Relaxed structures: Pmmn RuB2(110) on Pnma SrY2O4(001)

3 cells of RuB2(110) on 2 of SrY2O4(001), with [1-11] along [010]; the film is strained by +4.2% and −0.9% in the plane and −1.1% along its normal. The learned potential PET-MAD placed the film on the substrate, for up to three pairs of terminations. DFT then relaxed up to 6 Å on each side of the interface, with the rest of the substrate held and the rest of the film rigid, and the same atoms of each slab alone.

The interface (60 B, 64 O, 30 Ru, 16 Sr and 32 Y atoms), relaxed in r2SCAN+rVV10:
202
Lattice="6.8076 0 0 0 10.0304 0 0 0 48" pbc="T T F"
O 0.852 9.714 6.786
O 4.256 9.714 6.786
O 2.553 2.806 7.372
O 5.957 2.806 7.372
Sr 0.849 7.52 7.54
Sr 4.253 7.52 7.54
Y 2.554 0.623 7.714
Y 5.958 0.623 7.714
Y 0.851 3.994 7.924
Y 4.255 3.994 7.924
O 2.548 5.667 8.02
O 5.952 5.667 8.02
O 2.552 8.536 9.043
O 5.956 8.536 9.043
O 0.85 1.187 9.407
O 4.254 1.187 9.407
O 0.85 4.256 10.07
O 4.254 4.256 10.07
Y 2.552 5.8 10.467
Y 5.956 5.8 10.467
Y 0.851 9.237 10.478
Y 4.255 9.237 10.478
Sr 2.552 2.4 10.86
Sr 5.956 2.4 10.86
O 0.849 7.079 11.27
O 4.253 7.079 11.27
O 2.553 9.882 11.712
O 5.957 9.882 11.712
O 2.553 4.866 12.51
O 5.957 4.866 12.51
O 0.851 2.122 12.995
O 4.255 2.122 12.995
Sr 2.553 7.5 13.3
Sr 5.957 7.5 13.3
Y 2.553 0.778 13.754
Y 5.957 0.778 13.754
Y 0.851 4.243 13.768
Y 4.255 4.243 13.768
O 0.851 9.28 14.16
O 4.255 9.28 14.16
O 0.851 6.284 14.85
O 4.255 6.284 14.85
O 2.553 3.746 15.315
O 5.957 3.746 15.315
O 2.553 0.751 16.005
O 5.957 0.751 16.005
Y 2.553 5.788 16.398
Y 5.957 5.788 16.398
Y 0.851 9.252 16.412
Y 4.255 9.252 16.412
Sr 0.851 2.53 16.866
Sr 4.255 2.53 16.866
O 2.553 7.908 17.171
O 5.957 7.908 17.171
O 0.851 5.164 17.656
O 4.255 5.164 17.656
O 0.851 0.149 18.454
O 4.255 0.149 18.454
O 2.553 2.893 18.939
O 5.957 2.893 18.939
Sr 0.851 7.545 19.244
Sr 4.255 7.545 19.244
Y 2.553 0.772 19.712
Y 5.957 0.772 19.712
Y 0.851 4.237 19.698
Y 4.255 4.237 19.698
O 2.553 5.766 20.105
O 5.957 5.766 20.105
O 2.553 8.762 20.795
O 5.957 8.762 20.795
O 0.851 1.269 21.26
O 4.255 1.269 21.26
O 0.851 4.264 21.95
O 4.255 4.264 21.95
Y 0.851 9.258 22.342
Y 4.255 9.258 22.342
Y 2.553 5.794 22.356
Y 5.957 5.794 22.356
Sr 2.553 2.485 22.81
Sr 5.957 2.485 22.81
O 0.851 7.137 23.115
O 4.255 7.137 23.115
O 2.553 9.882 23.6
O 5.957 9.882 23.6
O 2.56 4.822 24.353
O 5.959 4.877 24.389
O 0.835 2.102 24.873
O 4.268 2.102 24.878
Sr 2.545 7.501 25.156
Sr 5.956 7.539 25.323
Y 2.546 0.768 25.647
Y 5.955 0.759 25.63
Y 0.855 4.229 25.601
Y 4.26 4.223 25.604
O 0.886 9.293 26.075
O 4.203 9.287 26.062
O 0.957 6.192 26.73
O 4.154 6.199 26.737
O 5.974 3.777 27.133
O 2.57 3.71 27.171
O 2.554 0.711 27.897
O 5.945 0.766 27.91
O 5.929 7.97 27.964
Y 2.574 5.716 28.237
Y 5.959 5.857 28.195
Y 4.235 9.233 28.309
Y 0.774 9.264 28.343
Sr 4.328 2.509 28.634
Sr 0.892 2.56 28.644
O 2.451 7.864 29.118
O 4.344 4.839 29.424
O 0.799 5.002 29.375
B 2.265 7.811 30.603
B 4.498 4.503 30.808
B 0.627 5.196 30.774
B 6.705 1.096 31.028
B 5.114 8.546 31.044
B 2.826 1.853 31.092
Ru 1.731 0.02 31.409
Ru 4.622 0.61 31.436
Ru 4.072 6.71 31.436
Ru 0.092 7.334 31.427
Ru 6.248 3.25 31.505
Ru 2.344 3.918 31.503
B 4.163 2.867 31.717
B 5.843 5.38 31.734
B 1.917 6.211 31.658
B 3.471 8.773 31.686
B 6.446 9.505 31.698
B 1.215 2.076 31.753
B 0.98 6.841 33.242
B 5.479 0.159 33.319
B 1.577 0.918 33.322
B 3.214 3.516 33.322
B 6.13 4.291 33.302
B 3.848 7.624 33.279
Ru 4.968 2.369 33.798
Ru 1.085 2.985 33.837
Ru 2.743 5.725 33.767
Ru 5.648 6.33 33.817
Ru 0.453 9.049 33.776
Ru 3.357 9.68 33.811
B 6.782 1.091 34.235
B 2.885 1.864 34.232
B 4.529 4.449 34.229
B 0.633 5.221 34.217
B 2.253 7.787 34.217
B 5.158 8.548 34.214
B 1.954 2.537 35.719
B 4.87 3.301 35.721
B 6.492 5.88 35.719
B 2.6 6.645 35.721
B 4.223 9.224 35.719
B 0.331 9.988 35.721
Ru 3.74 1.422 36.168
Ru 6.658 2.034 36.187
Ru 1.471 4.766 36.168
Ru 4.389 5.377 36.187
Ru 6.01 8.109 36.168
Ru 2.119 8.721 36.187
B 5.528 0.151 36.637
B 1.636 0.92 36.635
B 3.259 3.495 36.637
B 6.174 4.263 36.635
B 0.99 6.838 36.637
B 3.905 7.607 36.635
B 0.707 1.594 38.122
B 3.615 2.363 38.117
B 5.245 4.937 38.122
B 1.345 5.706 38.117
B 2.976 8.281 38.122
B 5.884 9.05 38.117
Ru 2.498 0.474 38.524
Ru 0.229 3.817 38.524
Ru 4.767 7.161 38.524
Ru 5.407 1.085 38.566
Ru 3.138 4.428 38.566
Ru 0.868 7.772 38.566
B 2.011 2.536 39.036
B 4.925 3.301 39.033
B 6.55 5.879 39.036
B 2.656 6.644 39.033
B 4.281 9.223 39.036
B 0.387 9.988 39.033
B 6.228 0.649 40.699
B 2.374 1.36 40.706
B 3.959 3.993 40.699
B 0.105 4.704 40.706
B 1.689 7.336 40.699
B 4.643 8.047 40.706
Ru 4.141 0.09 40.922
Ru 5.773 2.854 40.901
Ru 1.872 3.433 40.922
Ru 3.503 6.198 40.901
Ru 6.41 6.777 40.922
Ru 1.234 9.541 40.901
B 0.758 1.625 41.277
B 3.721 2.342 41.258
B 5.297 4.968 41.277
B 1.452 5.686 41.258
B 3.027 8.312 41.277
B 5.991 9.029 41.258

The strained slab of Pmmn RuB2(110) alone (60 B and 30 Ru atoms), relaxed in r2SCAN+rVV10:
90
Lattice="6.8076 0 0 0 10.0304 0 0 0 24" pbc="T T F"
B 6.707 1.124 6.924
B 2.854 1.843 6.895
B 4.438 4.467 6.924
B 0.585 5.187 6.895
B 2.169 7.811 6.924
B 5.123 8.53 6.895
Ru 1.735 0.03 7.254
Ru 4.625 0.595 7.262
Ru 6.273 3.373 7.254
Ru 2.356 3.939 7.262
Ru 4.004 6.717 7.254
Ru 0.087 7.282 7.262
B 1.224 2.103 7.475
B 4.177 2.818 7.474
B 5.763 5.446 7.474
B 1.908 6.161 7.474
B 3.494 8.79 7.474
B 6.446 9.505 7.474
B 5.473 0.164 9.132
B 1.583 0.919 9.14
B 3.204 3.507 9.132
B 6.122 4.262 9.14
B 0.935 6.851 9.132
B 3.853 7.606 9.14
Ru 4.983 2.366 9.595
Ru 1.091 2.982 9.646
Ru 2.713 5.709 9.595
Ru 5.63 6.325 9.646
Ru 0.444 9.053 9.595
Ru 3.361 9.669 9.646
B 2.888 1.864 10.047
B 0.618 5.208 10.047
B 5.157 8.551 10.047
B 6.788 1.092 10.051
B 4.519 4.435 10.051
B 2.25 7.779 10.051
B 1.956 2.535 11.543
B 4.871 3.3 11.545
B 6.494 5.879 11.543
B 2.602 6.643 11.545
B 4.225 9.222 11.543
B 0.333 9.987 11.545
Ru 3.742 1.421 11.992
Ru 6.659 2.033 12.01
Ru 1.473 4.765 11.992
Ru 4.39 5.376 12.01
Ru 6.011 8.108 11.992
Ru 2.121 8.72 12.01
B 5.53 0.15 12.46
B 1.637 0.919 12.459
B 3.261 3.494 12.46
B 6.175 4.262 12.459
B 0.992 6.837 12.46
B 3.906 7.606 12.459
B 0.708 1.593 13.945
B 3.616 2.362 13.941
B 5.247 4.936 13.945
B 1.347 5.705 13.941
B 2.977 8.28 13.945
B 5.885 9.049 13.941
Ru 2.499 0.473 14.347
Ru 0.23 3.816 14.347
Ru 4.769 7.16 14.347
Ru 5.408 1.083 14.39
Ru 3.139 4.427 14.39
Ru 0.87 7.77 14.39
B 2.013 2.535 14.86
B 4.927 3.3 14.857
B 6.551 5.878 14.86
B 2.657 6.643 14.857
B 4.282 9.222 14.86
B 0.388 9.987 14.857
B 6.229 0.648 16.523
B 2.375 1.359 16.529
B 3.96 3.991 16.523
B 0.106 4.703 16.529
B 1.691 7.335 16.523
B 4.645 8.046 16.529
Ru 4.142 0.089 16.745
Ru 5.774 2.853 16.724
Ru 1.873 3.432 16.745
Ru 3.505 6.197 16.724
Ru 6.412 6.776 16.745
Ru 1.236 9.54 16.724
B 0.76 1.623 17.1
B 3.723 2.341 17.081
B 5.298 4.967 17.1
B 1.454 5.685 17.081
B 3.029 8.31 17.1
B 5.992 9.028 17.081
